Relaxed point defects in OsBiSe (P21/c)

Each is one defect in a periodic cell, named by the atoms that it adds and removes. Nearby atoms may have rearranged, and its site needn't be the most stable one. Unless it was free, the lattice is the bulk crystal's, which may come from another functional.

One interstitial Se atom (Bi16Os16Se17, charge +2), relaxed in r2SCAN:
49
Lattice="-3.968 6.4508 -6.0609 -3.968 -6.4508 -6.0609 -9.1785 6.4508 6.038" pbc="T T T"
Bi -7.229 -0.923 -8.356
Se -10.658 4.114 -8.019
Os -8.417 3.133 -7.901
Os -4.832 -0.091 -7.25
Se -9.077 0.859 -7.143
Bi -6.011 2.329 -6.808
Bi -12.542 2.361 -6.837
Bi -6.013 -4.12 -6.745
Bi -8.508 4.117 -5.351
Se -5.423 -0.871 -4.977
Se -11.962 5.594 -5.003
Se -5.418 5.568 -4.95
Os -9.709 0.086 -4.874
Os -16.304 6.511 -4.882
Os -9.71 6.544 -4.908
Os -6.1 -3.142 -4.212
Os -6.095 3.298 -4.235
Os -12.661 3.355 -4.231
Se -3.892 -4.167 -4.073
Se -10.405 2.363 -4.142
Se -3.846 2.384 -4.125
Bi -7.28 0.898 -3.775
Bi -13.887 7.321 -3.823
Bi -7.293 7.351 -3.777
Bi -9.742 5.412 -2.456
Bi -9.799 -0.895 -2.296
Bi -3.248 -0.92 -2.288
Se -6.676 4.053 -1.97
Se -13.296 10.54 -1.964
Os -11.029 3.118 -1.864
Se -13.282 4.106 -1.942
Os -11.045 9.605 -1.883
Os -4.435 3.123 -1.844
Os -7.386 -0.081 -1.208
Os -7.315 6.301 -1.245
Se -11.914 7.453 -1.229
Os -0.829 -0.118 -1.137
Se -11.706 0.837 -1.089
Se -5.126 0.853 -1.113
Bi -8.593 2.31 -0.765
Se -10.021 6.468 0.165
Bi -4.537 4.109 0.734
Bi -11.124 10.584 0.698
Bi -11.207 3.965 0.767
Se -7.819 5.4 1.016
Os -12.341 6.568 1.194
Os -8.689 3.288 1.823
Se -6.425 2.348 1.92
Bi -9.957 7.597 2.581

One interstitial Se atom (Bi16Os16Se17, charge +4), loosely relaxed in r2SCAN:
49
Lattice="-3.968 6.4508 -6.0609 -3.968 -6.4508 -6.0609 -9.1785 6.4508 6.038" pbc="T T T"
Os -7.177 0.105 -10.928
Bi -7.254 -0.906 -8.343
Se -10.712 4.078 -8.122
Os -8.444 3.182 -7.899
Os -4.836 -0.069 -7.201
Se -9.112 0.899 -7.155
Bi -5.979 -4.121 -6.833
Bi -6.013 2.367 -6.743
Bi -8.436 -2.248 -5.386
Bi -8.473 4.105 -5.32
Bi -15.074 4.163 -5.294
Se -11.418 4.812 -5.344
Se -5.395 -0.857 -4.953
Se -5.424 5.586 -4.997
Se -12.134 7.142 -4.974
Os -9.699 0.077 -4.874
Os -9.764 6.636 -4.841
Os -6.092 -3.11 -4.264
Os -12.692 3.191 -4.212
Os -6.077 3.329 -4.205
Se -3.888 -4.049 -4.144
Se -10.408 2.255 -4.073
Se -3.821 2.372 -4.12
Bi -7.282 0.921 -3.788
Bi -7.264 7.37 -3.781
Bi -14.287 7.607 -3.529
Bi -9.856 -0.858 -2.278
Bi -3.264 -0.89 -2.291
Bi -9.881 5.604 -2.292
Se -13.309 4.119 -1.977
Se -6.617 4.198 -1.994
Os -11.075 3.143 -1.867
Se -13.261 10.561 -1.947
Os -4.455 3.136 -1.847
Os -11.025 9.618 -1.836
Os -7.453 -0.053 -1.154
Os -0.826 -0.096 -1.195
Os -7.39 6.367 -1.218
Se -11.732 0.876 -1.081
Se -5.139 0.908 -1.09
Se -11.758 7.336 -1.099
Bi -8.579 2.598 -0.966
Bi -8.665 8.694 -0.768
Bi -11.148 4.146 0.704
Se -7.981 5.582 1.055
Os -12.34 6.545 1.174
Os -8.64 3.328 1.77
Se -6.246 2.566 2.029
Bi -9.939 7.295 2.277

One interstitial Se atom (Bi16Os16Se17, charge -2), relaxed in r2SCAN:
49
Lattice="-3.968 6.4508 -6.0609 -3.968 -6.4508 -6.0609 -9.1785 6.4508 6.038" pbc="T T T"
Os -7.189 0.022 -10.926
Bi -7.302 -0.941 -8.393
Se -10.674 4.091 -8.017
Os -8.414 3.175 -7.94
Os -4.995 -0.125 -7.283
Se -9.053 0.89 -7.165
Bi -6.06 2.327 -6.824
Bi -8.487 4.167 -5.377
Os -3.441 0.109 -5.056
Se -5.597 -0.911 -5.011
Se -11.954 5.614 -5.018
Se -5.476 5.558 -4.972
Os -9.589 0.083 -4.913
Os -9.707 6.552 -4.912
Os -6.152 -3.186 -4.245
Se -3.861 2.312 -4.163
Os -6.109 3.303 -4.245
Os -12.565 3.369 -4.215
Se -3.916 -4.174 -4.118
Se -10.288 2.401 -4.145
Bi -7.279 0.903 -3.757
Bi -13.923 7.31 -3.838
Bi -7.306 7.332 -3.746
Bi -3.23 -0.874 -2.436
Bi -9.779 -0.908 -2.295
Bi -9.799 5.569 -2.31
Se -13.28 4.105 -1.964
Se -6.687 4.074 -1.971
Se -13.295 10.515 -1.953
Os -4.442 3.097 -1.863
Os -10.955 3.167 -1.851
Os -11.039 9.594 -1.863
Se -12.009 7.37 -1.345
Os -7.353 -0.08 -1.204
Os -7.286 6.318 -1.204
Os -0.836 -0.143 -1.131
Se -5.093 0.837 -1.113
Se -11.605 0.851 -0.953
Bi -8.564 2.333 -0.751
Bi -2.042 2.287 -0.751
Bi -8.608 8.745 -0.726
Se -10.279 6.675 0.507
Bi -11.183 4.034 0.743
Bi -4.554 4.089 0.702
Bi -11.106 10.511 0.739
Se -7.779 5.482 1.102
Os -8.7 3.284 1.822
Se -6.446 2.346 1.926
Bi -9.233 7.433 2.669

One interstitial Se atom (Bi16Os16Se17, charge +1, atomic moments summing to 0.9 μB), loosely relaxed in r2SCAN:
49
Lattice="-3.968 6.4508 -6.0609 -3.968 -6.4508 -6.0609 -9.1785 6.4508 6.038" pbc="T T T"
Bi -7.239 -0.92 -8.364
Se -10.66 4.112 -8.014
Os -8.416 3.136 -7.906
Os -4.867 -0.089 -7.256
Se -9.074 0.86 -7.152
Bi -12.546 2.347 -6.821
Bi -6.012 2.332 -6.81
Bi -6.016 -4.119 -6.74
Bi -8.515 4.111 -5.349
Se -5.439 -0.872 -4.984
Se -11.957 5.6 -5.009
Se -5.426 5.565 -4.956
Os -9.652 0.083 -4.887
Os -3.199 0.129 -4.856
Os -16.313 6.502 -4.889
Os -9.697 6.54 -4.914
Os -6.105 -3.143 -4.209
Os -6.103 3.3 -4.234
Os -12.661 3.374 -4.231
Se -3.892 -4.168 -4.082
Se -10.41 2.356 -4.143
Se -3.854 2.388 -4.137
Bi -7.272 0.901 -3.769
Bi -13.893 7.32 -3.823
Bi -7.294 7.348 -3.769
Bi -9.778 5.447 -2.432
Bi -9.79 -0.905 -2.301
Bi -3.249 -0.921 -2.309
Se -6.685 4.06 -1.964
Se -13.285 10.534 -1.976
Os -11.032 3.124 -1.867
Se -13.285 4.118 -1.941
Os -11.035 9.594 -1.881
Os -4.436 3.128 -1.847
Se -11.887 7.385 -1.275
Os -7.377 -0.078 -1.21
Os -7.317 6.306 -1.238
Os -0.834 -0.123 -1.139
Se -11.707 0.83 -1.094
Se -5.116 0.854 -1.115
Bi -8.597 2.312 -0.77
Se -9.998 6.479 0.264
Bi -4.531 4.109 0.728
Bi -11.125 10.583 0.686
Bi -11.194 3.981 0.763
Se -7.777 5.403 1.064
Os -8.682 3.259 1.814
Se -6.42 2.339 1.916
Bi -9.987 7.63 2.595

One interstitial Se atom (Bi16Os16Se17, charge +3, atomic moments summing to 0.9 μB), loosely relaxed in r2SCAN:
49
Lattice="-3.968 6.4508 -6.0609 -3.968 -6.4508 -6.0609 -9.1785 6.4508 6.038" pbc="T T T"
Os -7.193 0.102 -10.927
Bi -7.261 -0.903 -8.343
Se -10.716 4.075 -8.13
Os -8.444 3.18 -7.899
Os -4.847 -0.062 -7.2
Se -9.113 0.899 -7.15
Bi -5.983 -4.117 -6.832
Bi -6.014 2.367 -6.753
Bi -8.442 -2.243 -5.374
Se -11.391 4.771 -5.375
Bi -8.465 4.115 -5.328
Bi -15.082 4.168 -5.295
Se -5.398 -0.856 -4.954
Se -5.433 5.587 -4.995
Se -12.102 7.113 -4.964
Os -9.706 0.089 -4.869
Os -9.699 6.608 -4.851
Os -6.084 -3.113 -4.267
Os -12.707 3.207 -4.201
Os -6.081 3.327 -4.21
Se -3.878 -4.054 -4.139
Se -10.416 2.266 -4.066
Se -3.826 2.373 -4.117
Bi -7.286 0.924 -3.788
Bi -7.262 7.373 -3.774
Bi -14.259 7.563 -3.565
Bi -9.854 -0.854 -2.277
Bi -3.267 -0.89 -2.295
Bi -9.874 5.604 -2.295
Se -13.314 4.125 -1.971
Se -6.625 4.198 -1.992
Se -13.268 10.563 -1.953
Os -11.077 3.148 -1.86
Os -4.458 3.143 -1.84
Os -11.026 9.625 -1.831
Os -0.835 -0.095 -1.196
Os -7.444 -0.047 -1.179
Os -7.391 6.373 -1.208
Se -11.738 0.879 -1.08
Se -5.129 0.904 -1.095
Se -11.763 7.343 -1.103
Bi -8.579 2.583 -0.947
Bi -8.671 8.697 -0.763
Bi -11.143 4.15 0.707
Se -7.99 5.591 1.066
Os -12.343 6.547 1.171
Os -8.648 3.333 1.785
Se -6.256 2.572 2.025
Bi -9.948 7.31 2.286

Bi in place of one Os atom (Bi17Os15Se16, charge +1), loosely relaxed in r2SCAN:
48
Lattice="-3.968 6.4508 -6.0609 -3.968 -6.4508 -6.0609 -9.1785 6.4508 6.038" pbc="T T T"
Bi -7.259 -0.955 -8.151
Se -10.683 4.125 -8.002
Os -8.427 3.195 -7.874
Os -4.796 -0.091 -7.242
Se -9.113 0.893 -7.149
Bi -5.986 -4.117 -6.794
Bi -12.531 2.332 -6.835
Bi -6 2.325 -6.8
Bi -8.567 4.132 -5.311
Se -5.821 5.491 -5.128
Se -5.418 -0.838 -4.975
Se -11.969 5.573 -4.99
Os -9.718 0.092 -4.904
Bi -16.345 6.493 -4.929
Os -9.735 6.56 -4.874
Os -6.105 -3.09 -4.231
Se -10.39 2.361 -4.171
Os -12.645 3.284 -4.243
Os -6.148 3.26 -4.217
Se -3.816 -3.813 -4.054
Se -3.887 2.329 -4.102
Bi -7.316 0.884 -3.767
Bi -7.327 7.401 -3.764
Bi -13.707 7.388 -3.742
Bi -9.806 -0.931 -2.341
Bi -3.27 -0.857 -2.312
Bi -9.801 5.571 -2.322
Se -13.271 4.09 -1.973
Se -13.269 10.537 -1.966
Os -11.001 3.192 -1.919
Se -6.714 4.084 -1.945
Os -10.997 9.574 -1.867
Os -4.47 3.119 -1.833
Se -11.66 0.905 -1.438
Os -7.416 -0.089 -1.195
Os -0.85 -0.091 -1.186
Os -7.383 6.373 -1.226
Se -5.156 0.861 -1.074
Se -11.707 7.309 -1.123
Bi -8.602 2.341 -0.763
Bi -4.574 4.122 0.745
Bi -11.072 4.18 0.676
Bi -11.068 10.347 0.72
Se -7.987 5.605 1.053
Os -12.34 6.563 1.151
Os -8.673 3.329 1.824
Se -6.44 2.362 1.924
Bi -9.896 7.334 2.245

Bi in place of one Os atom (Bi17Os15Se16, charge +3), relaxed in r2SCAN:
48
Lattice="-3.968 6.4508 -6.0609 -3.968 -6.4508 -6.0609 -9.1785 6.4508 6.038" pbc="T T T"
Bi -7.246 -0.961 -8.107
Se -10.679 4.132 -8.001
Os -8.426 3.195 -7.867
Os -4.797 -0.088 -7.233
Se -9.121 0.899 -7.159
Bi -5.992 -4.115 -6.798
Bi -12.524 2.338 -6.838
Bi -5.989 2.332 -6.783
Bi -8.563 4.136 -5.299
Se -5.866 5.493 -5.147
Se -5.408 -0.835 -4.967
Se -11.985 5.571 -5.01
Os -9.714 0.087 -4.905
Bi -16.303 6.502 -4.928
Os -9.754 6.562 -4.872
Os -6.111 -3.077 -4.226
Se -10.378 2.354 -4.174
Os -12.628 3.292 -4.231
Os -6.089 3.274 -4.17
Se -3.832 -3.819 -4.052
Se -3.843 2.321 -4.127
Bi -7.313 0.885 -3.787
Bi -7.338 7.41 -3.753
Bi -13.685 7.394 -3.706
Bi -9.788 -0.947 -2.346
Bi -3.259 -0.866 -2.312
Bi -9.814 5.563 -2.315
Se -13.288 4.085 -1.97
Se -13.267 10.535 -1.951
Os -4.506 3.118 -1.893
Os -11.036 3.155 -1.924
Se -6.744 4.09 -1.936
Os -11.004 9.564 -1.88
Se -11.701 0.889 -1.494
Os -7.412 -0.058 -1.195
Os -0.84 -0.09 -1.151
Os -7.389 6.376 -1.222
Se -5.137 0.867 -1.062
Se -11.694 7.305 -1.116
Bi -8.619 2.334 -0.766
Bi -4.586 4.116 0.733
Bi -11.087 4.169 0.672
Bi -11.048 10.354 0.704
Se -7.983 5.599 1.053
Os -12.322 6.548 1.151
Os -8.691 3.336 1.82
Se -6.453 2.365 1.917
Bi -9.881 7.352 2.226

Bi in place of one Os atom (Bi17Os15Se16, charge -1), loosely relaxed in r2SCAN:
48
Lattice="-3.968 6.4508 -6.0609 -3.968 -6.4508 -6.0609 -9.1785 6.4508 6.038" pbc="T T T"
Bi -7.271 0.032 -11.011
Bi -7.221 -0.942 -8.182
Se -10.68 4.12 -7.991
Os -8.433 3.199 -7.855
Os -4.774 -0.081 -7.221
Se -9.092 0.88 -7.135
Bi -5.969 -4.128 -6.813
Bi -12.533 2.33 -6.843
Bi -5.993 2.333 -6.781
Bi -8.536 4.139 -5.291
Se -5.879 5.477 -5.174
Se -5.415 -0.848 -4.966
Se -11.973 5.599 -4.97
Os -9.715 0.086 -4.887
Os -9.728 6.57 -4.865
Os -12.65 3.3 -4.266
Os -6.093 -3.108 -4.227
Se -10.399 2.364 -4.165
Os -6.142 3.223 -4.176
Se -3.88 2.323 -4.077
Se -3.796 -3.822 -4.025
Bi -7.314 0.878 -3.754
Bi -7.301 7.387 -3.761
Bi -13.775 7.376 -3.74
Bi -9.816 -0.911 -2.313
Bi -3.291 -0.854 -2.315
Bi -9.795 5.577 -2.32
Se -13.257 4.103 -1.983
Se -13.279 10.556 -2.001
Os -10.982 3.203 -1.906
Se -6.699 4.07 -1.924
Os -11 9.584 -1.866
Os -4.446 3.118 -1.795
Se -11.644 0.907 -1.378
Os -7.415 -0.096 -1.183
Os -7.368 6.365 -1.225
Se -5.161 0.862 -1.077
Se -11.706 7.319 -1.126
Bi -8.603 2.33 -0.753
Bi -11.069 4.183 0.681
Bi -11.077 10.374 0.719
Bi -4.555 4.123 0.752
Se -7.983 5.593 1.046
Os -12.351 6.561 1.152
Os -8.676 3.312 1.819
Se -6.437 2.36 1.929
Bi -9.887 7.343 2.199
Os -10.075 6.375 4.65

Bi in place of one Os atom (Bi17Os15Se16, charge +2, atomic moments summing to 0.9 μB), loosely relaxed in r2SCAN:
48
Lattice="-3.968 6.4508 -6.0609 -3.968 -6.4508 -6.0609 -9.1785 6.4508 6.038" pbc="T T T"
Bi -7.252 -0.957 -8.132
Se -10.68 4.127 -7.996
Os -8.424 3.195 -7.866
Os -4.797 -0.093 -7.238
Se -9.115 0.895 -7.155
Bi -5.988 -4.114 -6.79
Bi -12.53 2.331 -6.838
Bi -5.988 2.33 -6.79
Bi -8.563 4.133 -5.301
Se -5.853 5.494 -5.149
Se -5.412 -0.838 -4.971
Se -11.978 5.572 -5
Os -9.716 0.09 -4.907
Bi -16.34 6.494 -4.914
Os -9.746 6.561 -4.873
Os -6.109 -3.083 -4.223
Se -10.386 2.355 -4.177
Os -12.638 3.286 -4.239
Os -6.112 3.266 -4.189
Se -3.825 -3.815 -4.05
Se -3.857 2.326 -4.112
Bi -7.316 0.884 -3.778
Bi -7.334 7.408 -3.759
Bi -13.702 7.391 -3.724
Bi -9.8 -0.937 -2.345
Bi -3.262 -0.861 -2.313
Bi -9.807 5.571 -2.317
Se -13.282 4.084 -1.974
Se -13.265 10.541 -1.961
Os -4.486 3.115 -1.861
Os -11.018 3.176 -1.926
Se -6.726 4.085 -1.938
Os -11 9.57 -1.874
Se -11.676 0.899 -1.461
Os -7.415 -0.075 -1.195
Os -0.839 -0.084 -1.172
Os -7.384 6.373 -1.226
Se -5.147 0.859 -1.068
Se -11.702 7.308 -1.121
Bi -8.61 2.338 -0.767
Bi -4.58 4.12 0.739
Bi -11.081 4.173 0.67
Bi -11.058 10.357 0.71
Se -7.986 5.602 1.051
Os -12.331 6.556 1.15
Os -8.685 3.331 1.819
Se -6.448 2.363 1.92
Bi -9.888 7.342 2.235

Bi in place of one Os atom (Bi17Os15Se16, charge +4, atomic moments summing to 0.9 μB), relaxed in r2SCAN:
48
Lattice="-3.968 6.4508 -6.0609 -3.968 -6.4508 -6.0609 -9.1785 6.4508 6.038" pbc="T T T"
Bi -7.252 -0.962 -8.077
Se -10.685 4.127 -7.999
Os -8.425 3.188 -7.872
Os -4.805 -0.089 -7.243
Se -9.129 0.902 -7.16
Bi -5.996 -4.119 -6.793
Bi -12.523 2.327 -6.834
Bi -5.986 2.339 -6.793
Bi -8.568 4.135 -5.307
Se -5.835 5.503 -5.133
Se -5.413 -0.832 -4.967
Se -11.98 5.567 -5.018
Os -9.715 0.091 -4.905
Bi -16.284 6.505 -4.903
Os -9.749 6.555 -4.879
Os -6.12 -3.069 -4.219
Se -10.383 2.354 -4.163
Os -12.63 3.295 -4.228
Os -6.074 3.301 -4.179
Se -3.851 -3.814 -4.069
Se -3.834 2.321 -4.132
Bi -7.31 0.9 -3.792
Bi -7.347 7.412 -3.751
Bi -13.647 7.397 -3.697
Bi -9.784 -0.946 -2.345
Bi -3.265 -0.868 -2.311
Bi -9.819 5.559 -2.313
Se -13.295 4.079 -1.966
Se -13.262 10.534 -1.955
Os -11.046 3.139 -1.916
Os -4.505 3.121 -1.9
Se -6.748 4.085 -1.939
Os -11.001 9.561 -1.884
Se -11.719 0.89 -1.483
Os -7.409 -0.058 -1.199
Os -0.834 -0.088 -1.16
Os -7.389 6.37 -1.22
Se -5.139 0.871 -1.07
Se -11.694 7.305 -1.119
Bi -8.619 2.327 -0.769
Bi -4.596 4.113 0.739
Bi -11.088 4.166 0.681
Bi -11.042 10.356 0.691
Se -7.988 5.605 1.056
Os -12.328 6.54 1.144
Os -8.685 3.337 1.815
Se -6.451 2.359 1.914
Bi -9.886 7.353 2.223

Bi in place of one Se atom (Bi17Os16Se15, charge +3), loosely relaxed in r2SCAN:
48
Lattice="-3.968 6.4508 -6.0609 -3.968 -6.4508 -6.0609 -9.1785 6.4508 6.038" pbc="T T T"
Bi -7.093 -0.981 -8.396
Os -8.398 3.275 -8.054
Se -10.686 4.11 -8
Os -4.759 -0.074 -7.238
Bi -9.028 0.876 -7.129
Bi -5.96 -4.122 -6.787
Bi -5.957 2.382 -6.831
Bi -8.495 4.146 -5.348
Se -5.392 -0.847 -4.984
Se -11.952 5.567 -4.982
Se -5.377 5.598 -4.964
Os -16.252 6.508 -4.896
Os -9.709 6.541 -4.901
Os -9.687 0.04 -4.741
Se -3.787 -4.086 -4.174
Os -6.05 -3.147 -4.187
Os -12.637 3.314 -4.234
Os -6.065 3.324 -4.203
Se -10.38 2.35 -4.113
Se -3.818 2.357 -4.127
Bi -7.27 0.923 -3.807
Bi -13.843 7.348 -3.784
Bi -7.286 7.338 -3.76
Bi -3.191 -0.807 -2.255
Bi -9.835 5.529 -2.341
Bi -9.804 -0.943 -2.18
Se -13.24 4.084 -1.95
Se -13.267 10.559 -1.956
Os -10.996 3.136 -1.855
Os -4.445 3.123 -1.856
Se -6.707 4.082 -1.933
Os -11.027 9.59 -1.875
Os -7.411 -0.075 -1.19
Os -0.796 -0.079 -1.169
Os -7.494 6.317 -1.171
Se -11.687 0.865 -1.092
Se -5.137 0.874 -1.085
Se -11.683 7.314 -1.095
Bi -8.583 2.331 -0.746
Bi -8.602 8.743 -0.736
Bi -11.083 4.136 0.719
Bi -11.103 10.55 0.721
Bi -4.534 4.1 0.76
Se -7.991 5.574 1.121
Os -12.304 6.529 1.158
Se -6.437 2.345 1.933
Os -8.681 3.299 1.855
Bi -9.863 7.356 2.268

Os in place of one Bi atom (Bi15Os17Se16, charge +1, atomic moments summing to 1.9 μB), loosely relaxed in r2SCAN:
48
Lattice="-3.968 6.4508 -6.0609 -3.968 -6.4508 -6.0609 -9.1785 6.4508 6.038" pbc="T T T"
Bi -7.211 -0.871 -8.363
Se -10.641 4.118 -8.026
Os -8.378 3.164 -7.923
Os -4.763 -0.078 -7.274
Se -9.082 0.899 -7.167
Bi -5.989 -4.101 -6.808
Bi -5.96 2.346 -6.803
Bi -12.545 2.369 -6.818
Bi -8.506 4.139 -5.319
Se -5.342 -0.88 -5.014
Se -11.961 5.616 -4.979
Se -5.391 5.623 -4.975
Os -9.692 0.107 -4.876
Os -16.27 6.563 -4.902
Os -9.713 6.569 -4.895
Se -3.723 -3.95 -4.197
Os -6.057 -3.105 -4.247
Os -12.655 3.339 -4.225
Os -6.075 3.327 -4.222
Se -10.398 2.385 -4.076
Se -3.822 2.372 -4.095
Bi -7.258 0.922 -3.77
Bi -13.88 7.378 -3.807
Bi -7.281 7.394 -3.792
Bi -9.804 -0.879 -2.314
Bi -3.178 -0.935 -2.326
Bi -9.803 5.6 -2.292
Se -13.283 4.113 -1.96
Se -6.687 4.14 -1.955
Se -13.273 10.586 -1.962
Os -11.024 9.622 -1.871
Os -4.441 3.166 -1.843
Os -11.024 3.211 -1.723
Os -7.377 -0.063 -1.206
Os -0.811 -0.046 -1.192
Os -7.372 6.416 -1.209
Se -11.697 7.327 -1.171
Se -11.705 0.882 -1.108
Se -5.117 0.876 -1.121
Bi -8.589 2.374 -0.759
Os -11.169 3.934 0.738
Bi -4.546 4.143 0.728
Bi -11.131 10.581 0.731
Se -7.997 5.645 1.047
Os -12.105 6.172 1.018
Os -8.855 3.405 1.772
Se -6.493 2.398 1.906
Bi -9.854 7.33 2.246

Os in place of one Bi atom (Bi15Os17Se16, charge -1), loosely relaxed in r2SCAN:
48
Lattice="-3.968 6.4508 -6.0609 -3.968 -6.4508 -6.0609 -9.1785 6.4508 6.038" pbc="T T T"
Bi -7.222 -0.893 -8.361
Se -10.655 4.094 -8.017
Os -8.396 3.141 -7.91
Os -4.79 -0.09 -7.269
Se -9.1 0.875 -7.162
Bi -5.996 -4.122 -6.799
Bi -5.976 2.333 -6.81
Bi -12.553 2.351 -6.815
Bi -8.523 4.114 -5.318
Se -5.362 -0.904 -5.004
Se -11.977 5.595 -4.974
Se -5.404 5.603 -4.974
Os -9.706 0.08 -4.867
Os -16.285 6.546 -4.891
Os -9.723 6.544 -4.881
Se -3.688 -3.931 -4.207
Os -6.087 -3.133 -4.244
Os -12.673 3.312 -4.225
Os -6.088 3.308 -4.225
Se -3.831 2.346 -4.109
Se -10.408 2.37 -4.057
Bi -7.275 0.898 -3.77
Bi -13.897 7.366 -3.798
Bi -7.299 7.369 -3.78
Bi -3.195 -0.958 -2.334
Bi -9.82 -0.898 -2.304
Bi -9.828 5.571 -2.272
Se -6.695 4.112 -1.953
Se -13.29 10.563 -1.971
Se -13.296 4.093 -1.946
Os -4.448 3.14 -1.847
Os -11.03 9.604 -1.848
Os -11.055 3.188 -1.719
Os -7.404 -0.068 -1.201
Os -0.825 -0.069 -1.19
Os -7.391 6.387 -1.204
Se -11.712 7.309 -1.157
Se -11.72 0.867 -1.096
Se -5.134 0.852 -1.114
Bi -8.613 2.364 -0.742
Bi -4.563 4.113 0.738
Bi -11.138 10.569 0.733
Os -11.243 3.952 0.755
Se -8.02 5.601 1.056
Os -12.185 6.262 1.058
Os -8.838 3.366 1.788
Se -6.514 2.384 1.903
Bi -9.87 7.311 2.248

Os in place of one Bi atom (Bi15Os17Se16, charge +2, atomic moments summing to 1 μB), loosely relaxed in r2SCAN:
48
Lattice="-3.968 6.4508 -6.0609 -3.968 -6.4508 -6.0609 -9.1785 6.4508 6.038" pbc="T T T"
Bi -7.234 -0.877 -8.356
Se -10.662 4.104 -8.024
Os -8.398 3.148 -7.923
Os -4.778 -0.104 -7.259
Se -9.1 0.889 -7.15
Bi -6.007 -4.119 -6.803
Bi -5.983 2.325 -6.797
Bi -12.561 2.356 -6.813
Bi -8.522 4.129 -5.315
Se -5.354 -0.908 -5.01
Se -11.977 5.597 -4.976
Se -5.412 5.61 -4.972
Os -9.71 0.095 -4.859
Os -16.291 6.541 -4.901
Os -9.736 6.562 -4.892
Se -3.76 -3.997 -4.186
Os -6.072 -3.127 -4.24
Os -12.67 3.326 -4.218
Os -6.088 3.314 -4.218
Se -10.412 2.378 -4.069
Se -3.839 2.364 -4.08
Bi -7.269 0.909 -3.764
Bi -13.901 7.343 -3.801
Bi -7.302 7.371 -3.783
Bi -9.821 -0.902 -2.299
Bi -3.203 -0.943 -2.301
Bi -9.813 5.582 -2.291
Se -13.299 4.088 -1.956
Se -6.7 4.131 -1.953
Se -13.285 10.572 -1.952
Os -11.045 9.593 -1.862
Os -4.457 3.157 -1.836
Os -11.033 3.201 -1.726
Os -7.39 -0.079 -1.194
Os -0.823 -0.063 -1.194
Os -7.389 6.402 -1.192
Se -11.724 7.314 -1.16
Se -11.719 0.871 -1.105
Se -5.137 0.872 -1.113
Bi -8.599 2.361 -0.78
Bi -4.565 4.131 0.734
Bi -11.149 10.564 0.738
Os -11.151 3.904 0.792
Os -12.08 6.065 0.983
Se -8.006 5.635 1.061
Os -8.924 3.406 1.763
Se -6.515 2.381 1.919
Bi -9.875 7.31 2.249

Os in place of one Se atom (Bi16Os17Se15, charge +2), relaxed in r2SCAN:
48
Lattice="-3.968 6.4508 -6.0609 -3.968 -6.4508 -6.0609 -9.1785 6.4508 6.038" pbc="T T T"
Bi -7.235 -0.894 -8.333
Se -10.703 4.105 -8.014
Os -8.509 2.986 -7.889
Os -4.75 -0.093 -7.241
Os -8.973 0.803 -7.175
Bi -5.964 -4.123 -6.817
Bi -12.553 2.345 -6.796
Bi -5.999 2.289 -6.785
Bi -8.512 4.128 -5.297
Se -5.379 -0.87 -4.981
Se -11.957 5.599 -4.96
Se -5.369 5.58 -4.987
Os -9.661 0.155 -4.934
Os -16.271 6.548 -4.901
Os -9.698 6.541 -4.872
Os -6.081 -3.134 -4.218
Os -12.651 3.326 -4.233
Os -6.083 3.324 -4.224
Se -3.827 -4.077 -4.134
Se -10.404 2.386 -4.098
Se -3.818 2.369 -4.115
Bi -13.85 7.359 -3.773
Bi -7.246 7.36 -3.805
Bi -7.25 0.899 -3.738
Bi -9.813 -0.9 -2.297
Bi -3.216 -0.905 -2.291
Bi -9.788 5.559 -2.286
Se -13.247 4.105 -1.96
Se -6.7 4.076 -1.954
Se -13.262 10.55 -1.969
Os -10.997 3.139 -1.844
Os -4.443 3.099 -1.837
Os -11.021 9.581 -1.85
Os -7.381 -0.096 -1.178
Os -0.8 -0.08 -1.187
Os -7.239 6.411 -1.18
Se -5.117 0.843 -1.089
Se -11.695 0.864 -1.098
Se -11.681 7.314 -1.084
Bi -8.589 2.316 -0.733
Bi -11.09 4.148 0.729
Bi -4.541 4.109 0.727
Bi -11.108 10.587 0.723
Se -7.986 5.599 1.095
Os -12.308 6.543 1.177
Os -8.67 3.324 1.83
Se -6.42 2.356 1.944
Bi -9.892 7.365 2.28

Os in place of one Se atom (Bi16Os17Se15, charge -2), loosely relaxed in r2SCAN:
48
Lattice="-3.968 6.4508 -6.0609 -3.968 -6.4508 -6.0609 -9.1785 6.4508 6.038" pbc="T T T"
Bi -7.301 -0.819 -8.321
Se -10.723 4.128 -8.049
Os -8.504 3.102 -7.944
Os -8.904 0.929 -7.12
Bi -6.001 -4.124 -6.826
Bi -6.135 2.181 -6.772
Bi -12.545 2.314 -6.814
Bi -8.532 4.135 -5.32
Se -5.388 -0.851 -5.001
Se -11.975 5.6 -4.992
Se -5.389 5.578 -5.011
Os -9.755 0.125 -4.933
Os -16.28 6.543 -4.931
Os -9.719 6.554 -4.876
Os -12.67 3.323 -4.253
Se -3.863 -4.089 -4.159
Os -6.111 -3.128 -4.25
Os -6.123 3.299 -4.236
Se -10.415 2.388 -4.127
Se -3.846 2.376 -4.14
Bi -7.324 0.894 -3.791
Bi -13.872 7.341 -3.777
Bi -7.23 7.339 -3.733
Bi -9.83 -0.895 -2.318
Bi -3.224 -0.891 -2.315
Bi -9.797 5.558 -2.294
Se -13.268 4.094 -1.972
Se -6.702 4.084 -1.954
Se -13.296 10.516 -1.958
Os -11.017 3.145 -1.855
Os -4.449 3.117 -1.859
Os -11.019 9.594 -1.852
Os -7.401 -0.092 -1.185
Os -0.817 -0.073 -1.212
Os -13.916 6.323 -1.227
Os -7.338 6.34 -1.168
Se -11.706 0.864 -1.121
Se -5.139 0.859 -1.102
Se -11.697 7.323 -1.121
Bi -8.598 2.321 -0.75
Bi -11.112 4.135 0.717
Bi -4.562 4.135 0.701
Bi -11.121 10.591 0.706
Se -8.019 5.59 1.101
Os -12.304 6.557 1.152
Os -8.705 3.292 1.82
Se -6.435 2.359 1.933
Bi -9.899 7.362 2.259
